Relaxed structures: amorphous SiO2/HfO2 with an oxide layer of 50% Ac and 50% Nb

Each slab has the added oxide between SiO2 below and HfO2 above. Learned potentials melted, quenched and relaxed it. DFT then relaxed only its middle, for up to 12 steps.

A slab (Ac4Hf24Nb4O112Si24), relaxed in r2SCAN:
168
Lattice="10.5 0 0 0 10.5 0 0 0 30" pbc="T T F"
O 2.17 0.05 5.304
O 4.675 0.869 5.329
O 9.89 1.242 5.263
O 7.197 1.579 5.506
O 4.207 8.718 5.665
O 5.341 3.475 5.784
Si 3.661 10.243 5.934
Si 0.76 0.581 5.956
Si 5.706 1.906 6.049
O 4.379 6.017 6.043
O 2.787 3.875 6.146
Si 8.631 1.666 6.256
Si 4.265 4.461 6.498
Si 4.683 7.5 6.656
O 0.191 9.733 6.663
O 8.65 3.185 6.845
O 0.354 4.46 6.814
O 1.183 1.843 6.882
O 6.298 7.531 6.917
Si 1.56 3.396 7.093
O 8.454 5.859 7.22
Si 9.352 4.511 7.449
O 8.646 0.603 7.499
O 3.704 10.429 7.559
O 5.608 1.663 7.666
Si 7.62 7.162 7.804
O 8.622 8.437 7.801
Si 9.533 9.768 7.806
O 3.813 7.754 8.012
O 4.452 4.374 8.122
Si 4.726 0.668 8.589
O 2.054 3.38 8.638
O 9.582 4.357 9.045
Si 3.301 4.26 9.248
O 6.962 6.744 9.194
O 5.6 9.942 9.325
O 10.181 10.076 9.257
Si 3.225 7.308 9.41
O 2.797 5.768 9.511
O 3.92 1.342 9.812
O 1.92 8.131 9.835
O 0.173 6.363 10.254
O 4.393 7.692 10.436
Si 9.616 5.183 10.456
O 4.018 3.771 10.599
Si 5.309 9.006 10.644
O 1.809 0.187 10.767
Si 6.936 6.666 10.802
Si 0.242 10.254 10.766
Si 0.962 7.536 11.013
O 8.36 5.982 11.14
Si 3.275 0.73 11.193
O 5.875 5.569 11.309
O 6.634 8.235 11.262
O 0.059 8.789 11.467
O 10.04 4.107 11.584
O 4.38 9.991 11.591
O 9.896 0.807 11.659
Si 4.825 4.475 11.818
O 1.747 6.951 12.278
O 3.188 1.5 12.584
O 3.655 5.2 12.672
O 5.407 3.337 12.805
Si 9.579 3.915 13.118
Si 9.788 1.002 13.284
Si 2.918 6.53 13.331
O 8.006 3.731 13.378
O 10.348 2.572 13.639
O 3.927 7.707 13.626
O 8.268 0.845 13.793
O 0.327 0.049 14.043
O 9.986 5.239 13.994
Ac 3.938 9.997 14.227
Nb 6.587 2.874 14.378
Ac 2.942 3.31 14.424
O 7.231 6.593 14.436
O 2.281 5.826 14.644
O 5.712 1.24 14.684
O 6.397 9.096 14.705
Nb 8.944 6.192 15.293
O 5.593 3.998 15.397
Si 6.513 7.681 15.463
Hf 7.414 0.161 15.628
O 2.326 1.358 15.586
O 2.236 9.081 15.694
Hf 0.893 0.029 15.954
O 7.782 2.232 15.96
O 9.118 9.741 16.078
O 8.441 4.807 16.33
O 10.259 7.125 16.277
O 5.229 7.319 16.411
O 7.762 7.514 16.565
O 3.144 4.26 16.808
Ac 2.29 6.999 16.775
O 10.228 1.386 17.151
Hf 9.227 3.091 17.261
O 6.401 9.855 17.255
O 0.478 4.365 17.554
Ac 5.85 4.991 17.673
Hf 9.303 8.505 17.655
O 0.557 9.472 17.846
Nb 2.538 3.334 18.304
Hf 5.425 8.572 18.407
O 1.925 1.63 18.526
O 7.711 3.362 18.497
O 4.015 6.654 18.728
O 3.623 9.537 18.714
O 4.399 3.185 18.865
O 9.209 6.587 18.927
O 8.816 10.031 18.984
Hf 0.082 0.72 19.137
O 6.58 7.004 19.142
O 10.004 2.82 19.296
Hf 0.134 5.178 19.357
O 1.335 6.756 19.522
O 2.028 4.378 19.788
O 5.955 9.478 20.087
Hf 8.287 2.988 20.447
Hf 3.063 6.349 20.425
O 1.418 10.28 20.351
Hf 7.884 6.481 20.508
Nb 3.211 10.041 20.454
O 6.73 1.654 20.571
O 6.702 4.427 20.556
Hf 5.187 3.024 20.685
Hf 7.678 10.163 20.654
O 9.261 1.135 21.008
O 4.026 1.215 21.029
O 9.299 4.848 20.966
O 4.144 4.762 21.143
O 3.66 8.238 21.081
O 8.579 8.274 21.07
O 2.671 2.992 22.727
O 7.922 2.985 22.723
O 2.664 6.501 22.73
O 7.915 6.495 22.723
O 2.662 9.999 22.727
O 7.912 9.996 22.721
O 5.198 2.994 22.915
O 10.449 2.993 22.915
O 5.19 6.496 22.924
O 10.442 6.495 22.922
O 5.189 9.995 22.923
O 10.44 9.996 22.922
Hf 4.077 1.246 23.21
Hf 9.327 1.245 23.207
Hf 4.082 4.743 23.211
Hf 9.333 4.741 23.206
Hf 4.075 8.247 23.216
Hf 9.327 8.246 23.208
Hf 1.414 2.993 24.309
Hf 6.666 2.99 24.306
Hf 1.413 6.495 24.312
Hf 6.665 6.493 24.308
Hf 1.41 9.996 24.312
Hf 6.663 9.994 24.308
O 0.263 1.249 24.736
O 2.705 1.246 24.684
O 5.515 1.247 24.736
O 7.956 1.24 24.681
O 0.269 4.743 24.735
O 2.709 4.744 24.68
O 5.521 4.742 24.736
O 7.96 4.74 24.674
O 0.263 8.246 24.735
O 5.516 8.245 24.738
O 7.956 8.245 24.678
O 2.704 8.251 24.688

A slab (Ac4Hf24Nb4O112Si24), relaxed in r2SCAN:
168
Lattice="10.5 0 0 0 10.5 0 0 0 30" pbc="T T F"
O 2.688 8.373 5.261
O 5.634 8.903 5.3
O 8.114 7.74 5.358
O 8.917 5.226 5.593
O 0.233 7.231 5.582
O 9.83 2.774 5.805
O 2.514 5.866 5.931
O 7.098 3.295 6.009
Si 9.237 6.753 6.021
Si 4.132 8.754 5.963
O 1.936 1.716 6.081
Si 1.753 7.309 6.108
Si 7.04 8.724 6.105
O 4.581 2.198 6.27
Si 8.638 3.799 6.306
O 4.945 4.82 6.251
O 7.721 10.191 6.324
Si 0.407 1.832 6.632
O 3.812 10.216 6.57
O 10.269 0.332 6.677
Si 5.612 3.394 6.674
Si 3.354 1.25 6.782
Si 3.883 5.871 6.826
O 4.424 7.41 6.851
Si 8.854 0.055 7.436
O 9.16 6.843 7.644
O 6.888 8.104 7.626
O 1.863 7.658 7.728
O 8.757 3.938 7.933
O 0.353 2.418 8.171
O 8.46 1.379 8.286
O 5.71 3.415 8.279
O 3.043 1.366 8.35
O 3.432 5.638 8.381
Si 8.254 7.881 8.498
O 9.001 9.326 8.481
Si 9.342 2.672 8.764
Si 2.546 6.866 9.006
Si 3.016 1.851 9.858
Si 5.428 3.634 9.887
O 7.725 7.251 9.897
O 3.533 7.876 9.856
O 1.424 6.367 10.04
O 3.841 3.239 10.086
O 5.841 5.203 10.072
O 1.498 1.866 10.322
O 9.601 2.972 10.335
O 3.7 0.635 10.666
Si 6.746 6.316 10.832
O 6.198 2.79 11.054
Si 0.232 2.176 11.242
Si 4.048 7.782 11.382
O 5.576 7.272 11.538
Si 1.365 6.656 11.63
O 10 0.894 11.847
O 7.733 5.558 11.859
O 0.613 8.061 11.965
Si 3.814 0.327 12.226
O 2.944 6.804 12.166
O 0.478 5.482 12.278
O 3.897 9.153 12.296
O 0.939 2.939 12.496
Si 6.299 2.171 12.616
O 5.19 0.94 12.732
O 7.758 1.43 12.691
O 2.499 0.757 13.098
Nb 9.232 5.314 13.076
Si 9.166 0.782 13.312
Si 10.217 8.238 13.324
O 8.987 7.208 13.422
O 9.51 9.653 13.498
Si 1.519 2.001 13.717
O 5.883 3.157 13.82
O 8.709 3.768 13.783
O 0.067 1.363 14.274
O 5.992 9.276 14.51
O 0.757 8.021 14.594
O 2.373 2.817 14.761
Ac 3.807 8.246 14.813
O 8.32 0.677 14.916
O 10.062 5.518 14.976
O 2.729 6.155 15.509
Ac 4.445 3.465 15.811
Nb 6.801 10.297 15.769
O 4.993 0.958 15.89
Nb 0.933 6.312 15.975
Ac 8.829 3.208 16.242
O 2.653 9.74 16.235
Ac 10.261 9.906 16.173
O 7.833 9.032 16.711
O 7.23 1.413 17.07
O 6.594 4.371 17.093
Nb 3.929 0.219 17.248
O 0.055 1.637 17.194
O 0.778 4.937 17.23
O 5.29 9.144 17.163
O 0.663 7.695 17.314
O 2.94 1.755 17.543
Hf 6.67 8.359 18.544
O 3.471 4.064 18.584
O 5.48 6.643 18.611
Hf 1.205 1.336 18.722
O 0.124 9.996 18.679
O 8.444 3.22 18.823
O 8.003 6.734 18.762
O 2.665 6.823 18.913
O 2.677 10.078 18.903
O 5.127 0.584 18.99
Hf 7.033 1.543 19.023
Hf 1.736 4.962 19.013
Hf 6.693 4.97 18.976
Hf 1.451 8.443 19.125
O 7.762 10.093 19.088
O 0.953 3.168 19.437
O 5.866 3.066 19.536
O 0.014 5.298 20.14
O 5.307 8.616 20.156
Hf 4.221 6.806 20.293
Hf 9.622 3.265 20.429
Hf 4.108 3.453 20.383
O 0.008 8.238 20.439
Hf 9.29 10.094 20.392
O 10.461 1.29 20.45
Hf 9.107 6.7 20.467
Hf 4.019 10.195 20.458
O 5.313 5.163 20.622
O 3.137 1.567 20.797
O 8.051 4.935 20.849
O 8.018 1.484 20.872
O 2.771 5.026 20.897
O 8.02 8.426 20.946
O 2.789 8.517 20.877
O 9.233 3.245 22.535
O 3.982 3.252 22.533
O 3.988 6.745 22.533
O 9.237 6.747 22.532
O 3.987 10.243 22.536
O 9.236 10.244 22.535
O 1.457 3.246 22.73
O 6.707 3.246 22.729
O 1.463 6.748 22.725
O 6.712 6.747 22.732
O 1.46 10.246 22.73
O 6.71 10.245 22.727
Hf 2.573 1.496 23.02
Hf 7.824 1.496 23.019
Hf 2.576 4.997 23.017
Hf 7.824 4.996 23.018
Hf 2.579 8.497 23.019
Hf 7.829 8.496 23.02
Hf 5.237 3.246 24.117
Hf 10.487 3.245 24.119
Hf 5.241 6.746 24.119
Hf 10.494 6.746 24.114
Hf 5.244 10.244 24.117
Hf 10.491 10.244 24.119
O 1.137 1.495 24.546
O 3.947 1.502 24.488
O 6.387 1.494 24.542
O 9.196 1.497 24.492
O 1.137 4.997 24.54
O 3.944 4.999 24.494
O 6.386 4.995 24.543
O 9.197 4.999 24.489
O 1.144 8.494 24.542
O 3.952 8.495 24.493
O 6.393 8.497 24.544
O 9.203 8.497 24.492

A slab (Ac4Hf24Nb4O112Si24), relaxed in r2SCAN:
168
Lattice="10.5 0 0 0 10.5 0 0 0 30" pbc="T T F"
O 8.064 9.692 5.268
O 6.904 7.275 5.509
O 8.141 2.042 5.709
O 1.685 6.778 5.779
O 9.667 7.594 5.784
O 1.143 9.414 5.773
O 4.306 6.373 5.906
Si 8.178 8.204 5.973
O 1.596 1.596 6.087
O 2.412 4.269 6.147
Si 8.206 0.493 6.263
Si 0.683 7.931 6.307
Si 2.838 5.842 6.433
O 10.346 3.455 6.462
Si 5.647 7.048 6.561
Si 0.858 0.258 6.655
Si 1.409 3.101 6.72
O 9.749 0.4 6.777
Si 8.802 3.103 6.786
O 8.108 4.556 6.961
O 5.395 8.51 7.291
O 6.993 0.261 7.358
O 7.948 8.412 7.594
O 6.148 6.028 7.71
O 0.767 7.976 7.937
O 2.857 6.079 8.027
Si 6.639 9.309 8.026
O 8.52 2.298 8.182
O 1.36 10.481 8.178
O 1.627 2.932 8.307
Si 7.375 5.182 8.278
Si 0.899 9.18 9.028
O 6.852 3.969 9.212
O 8.444 6.017 9.17
O 6.121 1.6 9.446
Si 7.449 2.478 9.359
Si 3.287 5.653 9.541
O 6.643 9.311 9.622
O 3.314 4.038 9.74
Si 2.027 3.008 9.893
O 4.7 6.404 9.879
O 10.052 9.238 9.924
O 4.237 0.09 10.072
O 2.089 9.156 10.144
O 2.101 1.45 10.3
Si 2.755 0.043 10.686
Si 5.233 1.202 10.722
O 8.318 2.118 10.666
Si 8.47 5.965 10.797
O 2.346 6.18 10.777
O 1.081 3.573 11.096
O 6.902 6.022 11.229
Si 6.721 9.398 11.231
O 9.035 4.563 11.322
Si 5.448 6.676 11.276
O 9.438 7.108 11.382
Si 9.691 8.723 11.438
O 4.557 2.281 11.653
O 6.12 0.291 11.794
O 5.755 8.2 11.769
O 8.215 9.317 11.793
Si 8.689 3.093 11.875
Si 2.756 5.936 12.345
O 2.787 10.445 12.31
O 4.431 6.144 12.46
O 0.243 9.193 12.553
O 9.95 2.534 12.7
O 7.322 3.165 12.771
Si 0.982 3.507 12.789
O 2.473 4.48 12.956
O 1.996 7.031 13.248
Nb 2.191 8.957 13.474
O 1.66 2.343 13.779
O 0.167 4.646 13.827
O 7.569 5.707 13.78
Ac 4.46 1.529 13.887
O 3.95 8.768 13.948
Si 7.103 4.165 14.019
O 7.623 0.185 14.639
Ac 10.19 0.828 14.663
O 5.681 4.021 14.738
Ac 5.591 7.203 14.825
O 1.542 9.762 14.939
Hf 9.319 5.55 15.044
O 8.225 3.714 15.177
O 9.171 7.479 15.602
Ac 1.966 3.985 15.733
O 4.947 10.225 15.951
O 3.574 2.159 16.206
O 4.007 6.066 16.181
O 6.263 1.874 16.285
Nb 7.177 0.075 16.371
O 0.206 2.36 16.479
O 7.422 5.837 16.49
O 6.896 8.593 16.604
O 0.004 5.368 16.657
Hf 6.839 3.77 16.837
O 8.924 0.182 17.041
Nb 4.456 0.88 17.284
Nb 8.306 7.451 17.325
O 8.124 3.014 17.999
O 2.283 4.642 18.136
Hf 3.938 5.844 18.091
O 10.161 7.761 18.101
O 5.335 4.231 18.22
O 6.117 0.477 18.331
Hf 9.918 2.175 18.288
O 3.263 0.115 18.383
O 0.753 0.492 18.575
Hf 0.577 5.915 18.563
O 2.32 7.1 18.686
O 8.087 6.31 18.878
O 0.139 3.858 19.04
O 7.984 8.821 19.049
Hf 9.964 9.59 19.096
O 4.96 7.201 19.253
O 8.89 0.767 19.697
O 3.477 2.469 19.89
Hf 7.017 0.296 20.121
Hf 2.204 0.363 20.128
Hf 6.819 7.248 20.146
Hf 5.131 3.738 20.197
Hf 1.903 3.771 20.196
O 3.613 5.138 20.299
Hf 3.135 7.389 20.499
O 0.999 5.694 20.598
O 0.682 9.276 20.603
O 3.347 9.253 20.619
O 1.015 2.008 20.728
O 6.098 2.024 20.687
O 6.173 5.431 20.77
O 6.181 9.087 20.786
O 2.118 0.308 22.338
O 7.367 0.314 22.346
O 2.118 3.815 22.339
O 7.374 3.812 22.348
O 2.122 7.311 22.339
O 7.373 7.305 22.344
O 4.842 0.314 22.541
O 10.088 0.311 22.531
O 4.843 3.811 22.533
O 10.094 3.815 22.544
O 4.846 7.311 22.541
O 10.095 7.314 22.536
Hf 0.704 2.061 22.819
Hf 5.958 2.063 22.83
Hf 0.709 5.565 22.825
Hf 5.96 5.56 22.827
Hf 0.708 9.065 22.821
Hf 5.956 9.062 22.827
Hf 3.367 0.311 23.926
Hf 8.622 0.31 23.928
Hf 3.37 3.81 23.923
Hf 8.622 3.812 23.934
Hf 3.37 7.31 23.927
Hf 8.623 7.311 23.929
O 2.071 2.061 24.292
O 7.324 2.065 24.306
O 9.766 2.057 24.347
O 2.073 5.566 24.302
O 4.515 5.557 24.346
O 7.325 5.561 24.305
O 2.075 9.063 24.296
O 7.327 9.061 24.297
O 9.769 9.064 24.349
O 4.513 2.066 24.351
O 9.768 5.566 24.352
O 4.516 9.06 24.352

A slab (Ac4Hf24Nb4O112Si24), relaxed in r2SCAN:
168
Lattice="10.5 0 0 0 10.5 0 0 0 30" pbc="T T F"
O 3.106 8.949 5.267
O 0.48 10.253 5.296
O 5.95 8.423 5.419
O 4.925 0.256 5.748
Si 4.584 9.181 5.945
O 8.492 9.428 5.855
O 8.967 1.576 5.997
Si 1.683 9.349 5.99
O 7.892 6.78 6.094
Si 9.61 0.079 6.175
Si 7.364 8.308 6.263
O 0.907 7.991 6.384
O 6.48 2.259 6.511
O 8.209 4.13 6.687
O 10.202 5.732 6.806
Si 8.014 2.541 6.919
Si 5.309 1.259 6.952
Si 8.597 5.654 7.037
O 3.987 2.076 7.321
O 2.145 10.183 7.302
Si 0.682 6.831 7.462
O 4.511 8.769 7.539
O 10.131 0.107 7.732
O 2.105 6.207 7.834
O 7.072 8.589 7.846
O 5.833 0.377 8.215
Si 1.116 0.447 8.296
O 1.533 2.036 8.281
O 8.243 2.182 8.491
Si 3.064 2.583 8.519
Si 5.747 9.278 8.485
O 3.358 4.165 8.586
O 8.265 6.064 8.587
O 0.012 7.313 8.867
Si 2.675 5.5 9.154
O 6.378 4.109 9.755
O 1.061 0.075 9.85
O 4.001 2.274 9.883
O 1.271 4.931 9.905
Si 7.52 5.331 9.865
Si 7.994 1.644 10.012
O 5.534 8.839 9.975
O 8.818 0.262 10.124
O 3.786 6.148 10.094
O 6.428 1.605 10.398
Si 5.432 2.89 10.44
O 8.922 4.743 10.477
Si 0.468 7.611 10.484
O 6.72 6.484 10.666
O 2.067 7.784 10.761
Si 10.246 10.434 10.818
Si 10.479 4.915 10.904
O 10.189 8.867 11.09
Si 6.044 7.874 11.163
O 8.566 2.475 11.294
O 10.488 6.416 11.506
Si 3.271 6.879 11.479
O 7.165 8.71 11.931
O 5.154 3.332 12.007
O 0.245 3.733 12.019
O 4.623 7.687 12.008
O 0.007 0.975 12.058
Si 9.792 2.418 12.327
O 2.824 5.857 12.588
O 4.597 0.871 13.455
Si 7.634 8.407 13.468
O 9.197 8.885 13.591
Nb 5.062 2.535 13.733
O 7.21 6.902 13.797
O 1.453 8.102 13.823
O 9.347 2.629 13.857
O 6.698 9.48 14.287
Si 10.488 8.346 14.43
O 6.809 2.97 14.536
Ac 1.413 5.503 14.469
Ac 3.874 9.331 14.737
O 3.862 3.358 14.873
Si 8.312 2.518 15.114
O 9.944 6.911 15.063
Ac 6.064 5.624 15.374
O 8.271 0.986 15.601
O 2.373 0.542 15.73
O 3.608 6.151 15.718
O 0.179 9.271 15.779
Nb 7.066 10.107 16.107
O 5.434 0.404 16.286
O 8.766 3.463 16.324
O 5.474 8.17 16.325
O 8.033 8.289 16.379
O 1.172 3.775 16.514
O 1.269 6.781 16.691
Hf 3.189 3.421 17.023
O 2.864 8.797 16.976
Hf 9.795 7.532 17.116
Nb 1.328 10.345 17.058
O 5.155 3.985 17.283
Nb 2.973 6.947 17.337
O 7.178 5.879 17.515
O 0.648 1.472 17.721
Hf 10.157 3.441 17.857
Hf 6.538 7.823 17.948
O 7.335 10.053 18.044
O 10.296 9.285 18.126
O 2.75 5.011 18.154
O 10.008 5.765 18.286
O 3.211 2.113 18.444
O 4.861 6.515 18.52
Hf 6.255 4.661 18.847
O 8.377 7.855 18.895
O 2.077 10.147 18.915
O 9.069 1.638 19.015
O 1.983 7.234 19.216
Ac 5.132 0.586 19.267
O 8.367 4.21 19.408
O 0.951 3.413 19.551
O 5.762 8.704 19.591
Hf 8.967 9.844 19.558
O 6.227 2.807 19.697
Hf 1.723 1.499 19.855
Hf 1.761 5.307 19.899
Hf 8.879 6.295 20.057
Hf 8.041 2.404 20.424
O 6.764 5.953 20.518
Hf 4.697 7.285 20.464
O 10.058 8.224 20.545
Hf 1.488 8.849 20.45
O 0.178 0.221 20.654
O 7.353 0.429 20.664
O 3.28 0.767 20.812
O 3.52 5.519 20.789
O 0.007 5.541 20.865
O 3.379 8.557 20.998
O 1.671 1.728 22.398
O 5.172 1.728 22.402
O 8.672 1.729 22.401
O 1.673 6.98 22.407
O 5.173 6.976 22.404
O 8.676 6.98 22.404
O 5.175 4.449 22.598
O 1.676 4.453 22.596
O 8.676 4.453 22.601
O 1.676 9.701 22.599
O 5.176 9.7 22.596
O 8.674 9.701 22.598
Hf 3.426 0.314 22.881
Hf 6.926 0.316 22.885
Hf 10.424 0.316 22.883
Hf 3.426 5.567 22.887
Hf 6.925 5.565 22.886
Hf 10.425 5.568 22.889
Hf 1.675 2.978 23.984
Hf 5.174 2.978 23.988
Hf 8.675 2.978 23.987
Hf 1.674 8.23 23.992
Hf 5.175 8.229 23.988
Hf 8.674 8.229 23.989
O 3.424 1.682 24.352
O 6.926 1.682 24.359
O 10.424 1.683 24.354
O 3.425 4.124 24.412
O 6.923 4.123 24.413
O 10.428 4.123 24.411
O 3.426 6.933 24.36
O 6.925 6.933 24.358
O 10.424 6.934 24.363
O 3.426 9.375 24.412
O 6.923 9.374 24.412
O 10.424 9.377 24.411

A slab (Ac4Hf24Nb4O112Si24), relaxed in r2SCAN:
168
Lattice="10.5 0 0 0 10.5 0 0 0 30" pbc="T T F"
O 5.563 3.87 5.289
O 8.309 4.967 5.303
O 2.836 3.386 5.523
O 0.028 6.51 5.563
O 0.514 9.245 5.678
O 0.252 3.848 5.787
O 1.137 1.319 5.981
Si 7.028 4.199 5.991
Si 9.777 5.136 6.025
O 6.629 0.207 6.183
O 9.182 0.542 6.202
O 7.637 2.713 6.199
Si 4.324 3.213 6.165
O 4.456 1.588 6.294
Si 1.472 2.885 6.26
O 4.326 9.26 6.343
Si 0.607 7.782 6.393
Si 0.201 0.11 6.514
Si 5.103 0.162 6.735
Si 7.81 1.194 6.699
O 2.194 7.564 6.711
O 6.644 5.121 7.286
Si 3.623 8.075 7.282
O 4.559 6.758 7.495
O 4.365 4.037 7.588
O 9.522 5.233 7.612
O 10.154 7.907 7.716
O 1.792 2.909 7.851
Si 5.218 5.362 8.054
O 0.399 10.289 8.135
O 5.194 0.178 8.343
O 7.838 1.337 8.301
O 3.38 8.829 8.707
Si 10.381 8.952 8.948
O 1.398 5.238 9.034
Si 10.229 5.175 9.037
Si 1.398 3.581 9.244
O 8.759 9.373 9.217
O 10.26 3.594 9.498
Si 4.683 9.577 9.463
Si 8.279 0.404 9.557
O 5.459 5.63 9.627
O 5.739 8.313 9.697
O 9.624 6.272 10.023
O 9.633 0.941 10.332
O 2.185 2.946 10.489
O 0.474 9.077 10.487
O 7.06 0.531 10.613
Si 5.853 6.934 10.558
O 4.181 10.116 10.847
O 7.35 6.728 11.132
Si 10.485 10.498 11.31
Si 8.812 6.167 11.436
O 1.435 0.643 11.642
Si 1.706 2.248 11.883
O 8.841 4.635 11.9
O 4.894 6.968 11.869
Si 6.919 1.156 12.105
Ac 2.826 8.673 12.123
O 5.516 1.915 12.32
O 8.146 2.188 12.347
O 0.294 2.882 12.334
O 9.636 7.079 12.456
Si 9.251 3.311 12.713
O 9.739 10.277 12.712
O 2.906 2.347 12.943
O 4.531 4.373 12.864
O 7.153 10.392 13.128
Si 4.467 2.791 13.188
Nb 5.177 5.997 13.743
Si 10.101 7.587 13.927
O 1.077 8.188 13.865
O 3.672 10.045 13.933
Si 8.58 10.127 13.875
O 6.838 5.415 14.068
O 3.634 7.362 14.089
O 9.262 3.51 14.303
O 8.869 8.609 14.382
O 6.067 7.713 14.673
O 4.75 2.544 14.772
O 10.124 6.444 15.066
Nb 4.687 8.952 15.051
O 8.555 0.626 15.171
O 0.822 1.298 15.351
O 4.47 5.386 15.499
O 5.613 10.48 15.749
Hf 9.838 2.396 15.8
Ac 2.04 6.75 15.877
Ac 7.852 6.636 16.141
Ac 2.881 0.908 16.166
Hf 5.236 3.696 16.344
O 3.496 8.721 16.444
O 7.129 4.355 16.811
Hf 7.171 0.411 16.863
O 0.338 3.695 16.931
O 7.668 8.951 17.015
O 3.454 3.202 17.141
O 0.567 8.418 17.061
O 6.072 2.145 17.439
O 8.485 2.106 17.352
O 1.675 0.084 18.428
O 6.438 6.963 18.386
Nb 7.511 3.419 18.496
O 8.91 5.028 18.554
O 2.094 5.307 18.649
Nb 0.269 9.157 18.646
O 6.028 10.185 18.57
O 5.466 4.364 18.749
O 9.076 10.315 18.688
Hf 0.301 4.063 18.848
Hf 7.364 8.655 19.029
Hf 3.519 3.714 19.071
O 9.261 7.782 19.14
O 1.674 2.76 19.631
O 9.398 2.792 19.607
O 4.015 1.902 19.711
O 1.258 8.083 19.821
O 7.028 2.066 19.891
O 4.045 7.303 20.029
Hf 5.652 6.124 20.08
Hf 5.522 0.674 20.203
Hf 2.187 0.854 20.211
Hf 8.915 1.004 20.293
Hf 8.842 6.167 20.304
Hf 2.317 6.496 20.316
O 0.253 5.29 20.637
O 0.277 0.044 20.691
O 7.329 4.802 20.651
O 7.205 7.392 20.697
O 3.771 4.864 20.763
O 7.35 10.129 20.759
O 3.774 10.173 20.763
O 2.048 0.877 22.377
O 5.553 0.875 22.376
O 9.051 0.879 22.377
O 2.057 6.127 22.39
O 5.556 6.127 22.39
O 9.058 6.132 22.396
O 2.052 3.601 22.582
O 5.555 3.6 22.579
O 9.054 3.604 22.585
O 2.056 8.848 22.574
O 5.554 8.845 22.575
O 9.055 8.85 22.583
Hf 0.305 4.718 22.878
Hf 3.804 4.715 22.87
Hf 7.304 4.718 22.876
Hf 0.306 9.966 22.859
Hf 3.805 9.964 22.857
Hf 7.303 9.963 22.861
Hf 2.051 2.126 23.965
Hf 5.552 2.126 23.964
Hf 9.051 2.126 23.966
Hf 2.058 7.381 23.972
Hf 5.555 7.379 23.973
Hf 9.057 7.383 23.979
O 0.3 0.831 24.334
O 3.803 0.832 24.328
O 7.301 0.831 24.333
O 3.808 6.084 24.345
O 0.302 3.272 24.399
O 3.802 3.273 24.394
O 7.301 3.273 24.398
O 0.312 6.085 24.354
O 7.305 6.084 24.351
O 0.309 8.528 24.392
O 3.806 8.529 24.393
O 7.303 8.527 24.394
